Relaxed crystal structures

AgMgF3 (Pnma), relaxed in r2SCAN:
{"group": "Pnma", "cell": {"a": 5.539, "b": 7.772, "c": 5.53}, "sites": [["Ag", "4c", 0.0146, 0.25, 0.9955], ["Mg", "4b", 0, 0, 0.5], ["F", "4c", 0.4926, 0.25, 0.0703], ["F", "8d", 0.2687, 0.0365, 0.7312]]}
